Relaxed structures: F-43m GaP(110) on I41/a CaWO4(001)

4 cells of GaP(110) on 3 of CaWO4(001), with [1-10] along [110]; the film is strained by +1.9% and −3.9% in the plane and +0.0% along its normal. The learned potential PET-MAD placed the film on the substrate, for up to three pairs of terminations. DFT then relaxed up to 6 Å on each side of the interface, with the rest of the substrate held and the rest of the film rigid, and the same atoms of each slab alone.

The interface (21 Ca, 40 Ga, 84 O, 40 P and 21 W atoms), relaxed in r2SCAN+rVV10:
206
Lattice="5.2217 5.2217 0 -10.4434 5.2217 0 0 0 51.2" pbc="T T F"
O -0.893 1.166 6.592
O -4.334 4.069 6.591
O 0.888 4.069 6.591
O -6.114 6.388 6.592
O -0.893 6.388 6.592
O -4.334 9.291 6.591
W -0.005 0.004 7.576
Ca -2.615 2.612 7.6
Ca 2.607 2.612 7.6
W -5.226 5.226 7.576
W -0.005 5.226 7.576
Ca -2.615 7.833 7.6
O -6.515 4.314 8.476
O -1.293 4.314 8.476
O 3.929 4.314 8.476
O -9.156 6.133 8.478
O -3.934 6.133 8.478
O 1.287 6.133 8.478
O -1.254 1.751 9.39
O -3.97 3.473 9.392
O 1.252 3.473 9.392
O -6.475 6.973 9.39
O -1.254 6.973 9.39
O -3.97 8.695 9.392
W -5.223 2.611 10.339
W -0.001 2.611 10.339
Ca -7.834 5.222 10.331
Ca -2.612 5.222 10.331
Ca 2.609 5.222 10.331
W -5.223 7.832 10.339
O 0.816 1.363 11.318
O -6.039 3.86 11.318
O -0.817 3.86 11.318
O -4.405 6.584 11.318
O 0.816 6.584 11.318
O -6.039 9.082 11.318
O -1.793 1.351 12.203
O -3.429 3.87 12.203
O 1.793 3.87 12.203
O -7.014 6.573 12.203
O -1.793 6.573 12.203
O -3.429 9.092 12.203
Ca 0 0 13.181
W -2.611 2.611 13.181
W 2.611 2.611 13.181
Ca -5.222 5.222 13.181
Ca 0 5.222 13.181
W -2.611 7.832 13.181
O 1.351 1.793 14.159
O -6.573 3.429 14.159
O -1.351 3.429 14.159
O -3.87 7.014 14.159
O 1.351 7.014 14.159
O -6.573 8.651 14.159
O -1.351 0.818 15.018
O -3.87 4.404 15.018
O 1.351 4.404 15.018
O -6.573 6.04 15.018
O -1.351 6.04 15.018
O -3.87 9.625 15.018
Ca -5.222 2.611 15.996
Ca 0 2.611 15.996
W -7.832 5.222 15.996
W -2.611 5.222 15.996
W 2.611 5.222 15.996
Ca -5.222 7.832 15.996
O -7.014 3.962 16.974
O -1.793 3.962 16.974
O 3.429 3.962 16.974
O -8.651 6.481 16.974
O -3.429 6.481 16.974
O 1.793 6.481 16.974
O -0.818 1.26 17.832
O -4.403 3.962 17.832
O 0.818 3.962 17.832
O -6.04 6.481 17.832
O -0.818 6.481 17.832
O -4.403 9.184 17.832
W 0 0 18.81
Ca -2.611 2.611 18.81
Ca 2.611 2.611 18.81
W -5.222 5.222 18.81
W 0 5.222 18.81
Ca -2.611 7.832 18.81
O -6.481 4.404 19.788
O -1.26 4.404 19.788
O 3.962 4.403 19.788
O -9.184 6.04 19.788
O -3.962 6.04 19.788
O 1.26 6.04 19.788
O -1.216 1.829 20.617
O 1.2 3.43 20.553
O -3.983 3.441 20.7
O -6.484 7 20.682
O -1.272 7.029 20.745
O -3.928 8.617 20.706
W 0.019 2.633 21.633
Ca -2.644 5.227 21.649
Ca 2.611 5.177 21.562
W -5.24 2.651 21.693
Ca -7.838 5.229 21.669
W -5.205 7.793 21.653
O 0.81 1.259 22.475
O -0.953 3.875 22.556
O -4.424 6.515 22.645
O -6.023 9.065 22.584
O -6.086 3.896 22.661
O 0.812 6.612 22.671
O 1.605 3.744 23.138
O -1.739 1.387 23.261
O -3.561 3.831 23.567
O -3.493 8.984 23.642
O -7.031 6.586 23.68
O -1.789 6.641 23.737
Ca -0.06 0.084 24.336
W -2.649 2.478 24.329
Ca -0.021 5.071 24.289
W 2.462 2.724 24.445
Ca -5.285 5.238 24.488
W -2.671 7.84 24.724
O 3.308 4.131 25.135
O 0.959 2.143 25.18
O -1.384 3.226 25.341
O 1.645 6.498 25.303
O -4.013 7.01 25.615
O -6.899 3.803 25.684
P -7.167 7.077 26.929
P -1.046 6.095 26.978
P -4.671 9.876 27.05
P -3.771 3.665 27.11
Ga -1.496 3.854 27.317
Ga -7.641 4.875 27.345
Ga 1.184 6.612 27.296
Ga -4.991 7.64 27.334
Ga 2.173 2.956 28.778
P 2.425 5.305 28.848
Ga -0.474 0.391 28.911
P -0.171 2.7 28.884
Ga -1.766 6.863 29.079
P -6.689 3.929 29.196
Ga -4.436 4.353 29.187
P -4.055 6.618 29.172
Ga -1.077 3.609 30.903
Ga 1.526 6.203 30.887
P -7.402 7.303 30.864
P -4.8 9.92 30.918
P -3.386 3.296 30.972
Ga -7.719 4.993 30.988
P -0.78 5.909 30.961
Ga -5.094 7.62 30.99
Ga -0.478 0.382 32.859
P -0.171 2.687 32.859
Ga 2.133 2.993 32.859
P -6.698 3.992 32.859
Ga -4.394 4.298 32.859
P 2.44 5.297 32.859
P -4.088 6.603 32.859
Ga -1.783 6.909 32.859
P -3.435 3.339 34.781
Ga -1.13 3.645 34.781
Ga -7.657 4.951 34.781
P -0.824 5.95 34.781
Ga 1.481 6.256 34.781
P -7.351 7.255 34.781
Ga -5.046 7.562 34.781
P -4.74 9.866 34.781
Ga -0.478 0.382 36.702
P -0.171 2.687 36.702
Ga 2.133 2.993 36.702
P -6.698 3.992 36.702
Ga -4.394 4.298 36.702
P 2.44 5.297 36.702
P -4.088 6.603 36.702
Ga -1.783 6.909 36.702
P -3.435 3.339 38.624
Ga -1.13 3.645 38.624
Ga -7.657 4.951 38.624
P -0.824 5.95 38.624
Ga 1.481 6.256 38.624
P -7.351 7.255 38.624
Ga -5.046 7.562 38.624
P -4.74 9.866 38.624
Ga -0.487 0.393 40.519
Ga 2.124 3.004 40.519
Ga -4.403 4.309 40.519
Ga -1.792 6.92 40.519
P -0.188 2.703 40.559
P -6.715 4.008 40.559
P 2.423 5.313 40.559
P -4.104 6.619 40.559
P -3.435 3.339 42.446
P -0.825 5.95 42.446
P -7.352 7.255 42.446
P -4.741 9.866 42.446
Ga -1.128 3.643 42.54
Ga -7.655 4.949 42.54
Ga 1.483 6.254 42.54
Ga -5.044 7.56 42.54
Ga -0.755 0.654 43.968
Ga 1.856 3.265 43.968
Ga -4.671 4.57 43.968
Ga -2.06 7.181 43.968
P -0.286 2.795 44.592
P -6.813 4.101 44.592
P 2.325 5.406 44.592
P -4.202 6.711 44.592

The strained slab of F-43m GaP(110) alone (40 Ga and 40 P atoms), relaxed in r2SCAN+rVV10:
80
Lattice="5.2217 5.2217 0 -10.4434 5.2217 0 0 0 30.72" pbc="T T F"
P -3.537 3.446 6.511
P -0.926 6.058 6.512
P -7.454 7.364 6.509
P -4.842 9.975 6.509
Ga -1.394 3.914 7.136
Ga -7.922 5.222 7.135
Ga 1.216 6.527 7.137
Ga -5.312 7.832 7.135
Ga -0.463 0.379 8.561
Ga 2.148 2.989 8.561
Ga -4.379 4.296 8.561
Ga -1.769 6.907 8.561
P -0.159 2.684 8.657
P -6.686 3.991 8.656
P 2.452 5.295 8.658
P -4.075 6.602 8.656
P -3.439 3.356 10.541
P -0.828 5.967 10.541
P -7.355 7.271 10.541
P -4.744 9.882 10.541
Ga -1.126 3.656 10.582
Ga -7.653 4.962 10.582
Ga 1.484 6.267 10.582
Ga -5.043 7.572 10.582
Ga -0.464 0.381 12.477
P -0.157 2.685 12.478
Ga 2.147 2.991 12.477
P -6.685 3.991 12.478
Ga -4.38 4.297 12.477
P 2.453 5.296 12.478
P -4.074 6.601 12.478
Ga -1.769 6.908 12.477
P -3.421 3.338 14.399
Ga -1.116 3.644 14.399
Ga -7.643 4.949 14.399
P -0.81 5.949 14.399
Ga 1.495 6.255 14.399
P -7.337 7.254 14.399
Ga -5.033 7.56 14.399
P -4.726 9.865 14.399
Ga -0.464 0.381 16.321
P -0.157 2.685 16.321
Ga 2.147 2.991 16.321
P -6.685 3.991 16.321
Ga -4.38 4.297 16.321
P 2.453 5.296 16.321
P -4.074 6.601 16.321
Ga -1.769 6.908 16.321
P -3.421 3.338 18.243
Ga -1.116 3.644 18.242
Ga -7.643 4.949 18.242
P -0.81 5.949 18.243
Ga 1.495 6.255 18.242
P -7.337 7.254 18.243
Ga -5.033 7.56 18.242
P -4.726 9.865 18.243
Ga -0.473 0.392 20.137
Ga 2.138 3.002 20.137
Ga -4.389 4.308 20.137
Ga -1.779 6.919 20.137
P -0.174 2.701 20.178
P -6.701 4.007 20.178
P 2.437 5.312 20.178
P -4.09 6.617 20.178
P -3.421 3.338 22.064
P -0.811 5.948 22.064
P -7.338 7.254 22.064
P -4.727 9.865 22.064
Ga -1.114 3.642 22.158
Ga -7.641 4.947 22.158
Ga 1.497 6.253 22.158
Ga -5.03 7.558 22.158
Ga -0.741 0.652 23.586
Ga 1.87 3.263 23.586
Ga -4.657 4.569 23.586
Ga -2.047 7.18 23.586
P -0.272 2.794 24.211
P -6.799 4.099 24.211
P 2.339 5.405 24.211
P -4.188 6.71 24.211
